Relaxed crystal structures

Zr2SiN4 (Fd-3m), relaxed in r2SCANh:
{"group": "Fd-3m", "origin": 2, "cell": {"a": 8.696}, "sites": [["Si", "8a", 0.125, 0.125, 0.125], ["Zr", "16d", 0.5, 0.5, 0.5], ["N", "32e", 0.2463, 0.2463, 0.2463]]}

KZr2N3 (I4/mmm), relaxed in r2SCANh:
{"group": "I4/mmm", "cell": {"a": 4.123, "c": 11.068}, "sites": [["K", "2b", 0, 0, 0.5], ["Zr", "4e", 0, 0, 0.1813], ["N", "4d", 0, 0.5, 0.25], ["N", "2a", 0, 0, 0]]}

RbZr2N3 (I4/mmm), relaxed in r2SCANh:
{"group": "I4/mmm", "cell": {"a": 4.171, "c": 11.012}, "sites": [["Rb", "2b", 0, 0, 0.5], ["Zr", "4e", 0, 0, 0.1822], ["N", "4d", 0, 0.5, 0.25], ["N", "2a", 0, 0, 0]]}

LiZr2N3 (P-3m1), relaxed in r2SCANh:
{"group": "P-3m1", "cell": {"a": 3.25, "c": 7.754}, "sites": [["Li", "1a", 0, 0, 0], ["Zr", "2d", "1/3", "2/3", 0.3151], ["N", "1b", 0, 0, 0.5], ["N", "2d", "1/3", "2/3", 0.8111]]}
